Relaxed crystal structures

LaSi2 (Cmmm), relaxed in r2SCAN:
{"group": "Cmmm", "cell": {"a": 4.408, "b": 34.684, "c": 4.259}, "sites": [["La", "2c", 0.5, 0, 0.5], ["La", "4i", 0, 0.4004, 0], ["La", "4j", 0, 0.3007, 0.5], ["Si", "4i", 0, 0.0341, 0], ["Si", "4j", 0, 0.0659, 0.5], ["Si", "4j", 0, 0.1343, 0.5], ["Si", "4i", 0, 0.1666, 0], ["Si", "4i", 0, 0.2343, 0]]}
